Relaxed crystal structures

SrSc2O4 (Cmcm), relaxed in r2SCANh:
{"group": "Cmcm", "cell": {"a": 3.173, "b": 10.433, "c": 10.58}, "sites": [["Sr", "4c", 0, 0.1116, 0.25], ["Sc", "8f", 0, 0.3648, 0.0706], ["O", "4a", 0, 0, 0], ["O", "4c", 0, 0.4356, 0.25], ["O", "8f", 0, 0.2629, 0.6043]]}
